Relaxed structures: YPd4P2

One point defect at a time was put into YPd4P2: Pd-on-P antisite; Y interstitial. The perfect cell has 28 atoms. Its lattice was held, and the atoms relaxed.

A neutral Pd-on-P antisite in YPd4P2 (P42/mnm), 28-atom cell, relaxed in r2SCAN (VASP):
{"group": "Imm2", "cell": {"a": 7.613, "b": 10.846, "c": 10.846}, "sites": [["P", "2a", 0, 0, 0.2689], ["P", "2b", 0, 0.5, 0.2226], ["P", "2b", 0, 0.5, 0.7785], ["P", "8e", 0.2478, 0.2245, 0.0003], ["Pd", "2a", 0, 0, 0.7119], ["Pd", "4d", 0, 0.1852, 0.3811], ["Pd", "4d", 0, 0.2237, 0.6222], ["Pd", "4d", 0, 0.2949, 0.8708], ["Pd", "4d", 0, 0.3008, 0.1181], ["Pd", "8e", 0.2285, 0.3725, 0.3066], ["Pd", "8e", 0.2429, 0.1231, 0.2012], ["Y", "2a", 0, 0, 0.9854], ["Y", "2b", 0, 0.5, 0.5086], ["Y", "4c", 0.2496, 0.5, 0.0035]]}

A neutral Pd-on-P antisite in YPd4P2 (P42/mnm), 28-atom cell, relaxed in PBEsol (VASP):
{"group": "Imm2", "cell": {"a": 7.629, "b": 10.682, "c": 10.682}, "sites": [["P", "2a", 0, 0, 0.2705], ["P", "2b", 0, 0.5, 0.2203], ["P", "2b", 0, 0.5, 0.7784], ["P", "8e", 0.2488, 0.224, 0.0001], ["Pd", "2a", 0, 0, 0.7139], ["Pd", "4d", 0, 0.1897, 0.3802], ["Pd", "4d", 0, 0.2241, 0.6228], ["Pd", "4d", 0, 0.2921, 0.8712], ["Pd", "4d", 0, 0.2952, 0.1189], ["Pd", "8e", 0.2299, 0.3724, 0.3029], ["Pd", "8e", 0.2448, 0.1233, 0.2043], ["Y", "2a", 0, 0, 0.9874], ["Y", "2b", 0, 0.5, 0.5066], ["Y", "4c", 0.249, 0.5, 0.0038]]}

A neutral Y interstitial in YPd4P2 (P42/mnm), 28-atom cell, relaxed in r2SCAN (VASP):
{"group": "P-1", "cell": {"a": 7.613, "b": 8.562, "c": 8.562, "alpha": 78.6, "beta": 63.6, "gamma": 63.6}, "sites": [["P", "2i", 0.0008, 0.2416, 0.7595], ["P", "2i", 0.1166, 0.2343, 0.2356], ["P", "2i", 0.4906, 0.2346, 0.2333], ["P", "2i", 0.4985, 0.27, 0.7316], ["Pd", "2i", 0.1387, 0.3557, 0.9182], ["Pd", "2i", 0.1416, 0.9153, 0.3581], ["Pd", "2i", 0.215, 0.4637, 0.1799], ["Pd", "2i", 0.2156, 0.1792, 0.4647], ["Pd", "2i", 0.3467, 0.7361, 0.0629], ["Pd", "2i", 0.3491, 0.0617, 0.7358], ["Pd", "2i", 0.3939, 0.5459, 0.8103], ["Pd", "2i", 0.3988, 0.807, 0.5451], ["Y", "1d", 0.5, 0, 0], ["Y", "2i", 0.057, 0.8784, 0.8745], ["Y", "2i", 0.2302, 0.5339, 0.5322]]}

A neutral Y interstitial in YPd4P2 (P42/mnm), 28-atom cell, relaxed in PBEsol (VASP):
{"group": "P-1", "cell": {"a": 7.629, "b": 8.462, "c": 8.462, "alpha": 78.27, "beta": 63.2, "gamma": 63.2}, "sites": [["P", "2i", 0.0013, 0.2465, 0.76], ["P", "2i", 0.1096, 0.2266, 0.2406], ["P", "2i", 0.4925, 0.2721, 0.7344], ["P", "2i", 0.4956, 0.2392, 0.2298], ["Pd", "2i", 0.132, 0.349, 0.9273], ["Pd", "2i", 0.1436, 0.9122, 0.3603], ["Pd", "2i", 0.2105, 0.4562, 0.1809], ["Pd", "2i", 0.2187, 0.1782, 0.463], ["Pd", "2i", 0.3501, 0.7253, 0.0693], ["Pd", "2i", 0.354, 0.0609, 0.7326], ["Pd", "2i", 0.3692, 0.5526, 0.8176], ["Pd", "2i", 0.3954, 0.8077, 0.5465], ["Y", "1d", 0.5, 0, 0], ["Y", "2i", 0.052, 0.8909, 0.8747], ["Y", "2i", 0.2329, 0.5332, 0.5261]]}
